Relaxed surfaces of BaMgTlLiP2SO12 (P-3)

Miller indices refer to the conventional cell with roughly a = 4.9 Å, c = 22.6 Å. A slab's termination, or an adsorbate's site, needn't be the most stable one. Unless it was free, the lattice is the bulk crystal's, which may come from another functional.

A (0001) slab (2 Ba, 2 Li, 2 Mg, 24 O, 4 P, 2 S and 2 Tl atoms), relaxed in r2SCAN+rVV10:
38
Lattice="4.907 0 0 -2.4535 4.2496 0 0 0 37.6631" pbc="T T F"
O 0 2.833 7.876
Li 2.453 1.417 9.076
S 0 2.833 9.313
O 0.717 1.625 9.846
O -1.405 2.817 9.846
O 0.688 4.058 9.846
Tl 0 0 11.464
O -0.831 1.633 12.598
O 1.454 2.714 12.598
O -0.624 4.152 12.598
P 0 2.833 13.122
O 0 2.833 14.632
Ba 2.453 1.417 15.103
O 0 0 15.637
P 0 0 17.149
O 3.432 0.059 17.665
O 0.789 1.248 17.665
O 3.14 2.943 17.665
Mg 0 2.833 18.723
Mg 2.453 1.417 18.94
O -0.686 1.307 19.998
O 1.665 3.002 19.998
O -0.979 4.19 19.998
P 0 0 20.514
O 0 0 22.026
Ba 0 2.833 22.56
O 2.453 1.417 23.031
P 2.453 1.417 24.542
O 3.077 0.097 25.065
O 0.999 1.536 25.065
O 3.284 2.616 25.065
Tl 0 0 26.199
O 1.765 0.192 27.817
O 3.858 1.433 27.817
O 1.737 2.625 27.817
S 2.453 1.417 28.35
Li 0 2.833 28.587
O 2.453 1.417 29.787

A (0001) slab (4 Ba, 4 Li, 4 Mg, 48 O, 8 P, 4 S and 4 Tl atoms), relaxed in r2SCAN+rVV10 with the first 40 atoms held:
76
Lattice="4.907 0 0 -2.4535 4.2496 0 0 0 60.2641" pbc="T T F"
Mg 0 2.833 18.724
Mg 2.453 1.417 18.94
O -0.686 1.307 19.998
O 1.665 3.002 19.998
O -0.979 4.191 19.998
P 0 0 20.514
O 0 0 22.026
Ba 0 2.833 22.559
O 2.453 1.417 23.027
P 2.453 1.417 24.538
O 3.077 0.097 25.062
O 0.999 1.536 25.062
O 3.284 2.616 25.062
Tl 0 0 26.195
O 1.761 0.195 27.81
O 3.858 1.428 27.81
O 1.742 2.627 27.81
S 2.453 1.417 28.32
Li 0 2.833 28.648
O 2.453 1.417 29.763
O 0 2.833 30.501
Li 2.453 1.417 31.616
S 0 2.833 31.944
O 0.712 1.623 32.454
O -1.404 2.822 32.454
O 0.692 4.055 32.454
Tl 0 0 34.069
O -0.831 1.633 35.202
O 1.454 2.714 35.202
O -0.624 4.152 35.202
P 0 2.833 35.726
O 0 2.833 37.237
Ba 2.453 1.417 37.705
O 0 0 38.239
P 0 0 39.75
O 3.432 0.059 40.266
O 0.788 1.248 40.266
O 3.14 2.943 40.266
Mg 0 2.833 41.325
Mg 2.453 1.417 41.541
O 0 2.833 7.876
Li 2.453 1.417 9.076
S 0 2.833 9.313
O 0.717 1.625 9.846
O -1.405 2.817 9.846
O 0.688 4.058 9.846
Tl 0 0 11.464
O -0.831 1.633 12.598
O 1.454 2.714 12.598
O -0.624 4.152 12.598
P 0 2.833 13.122
O 0 2.833 14.632
Ba 2.453 1.417 15.103
O 0 0 15.637
P 0 0 17.149
O 3.432 0.059 17.665
O 0.789 1.248 17.665
O 3.14 2.943 17.665
O -0.686 1.307 42.599
O 1.665 3.002 42.599
O -0.979 4.19 42.599
P 0 0 43.115
O 0 0 44.627
Ba 0 2.833 45.161
O 2.453 1.417 45.632
P 2.453 1.417 47.143
O 3.077 0.097 47.666
O 0.999 1.536 47.666
O 3.284 2.616 47.666
Tl 0 0 48.8
O 1.765 0.192 50.418
O 3.858 1.433 50.418
O 1.737 2.625 50.418
S 2.453 1.417 50.951
Li 0 2.833 51.188
O 2.453 1.417 52.388
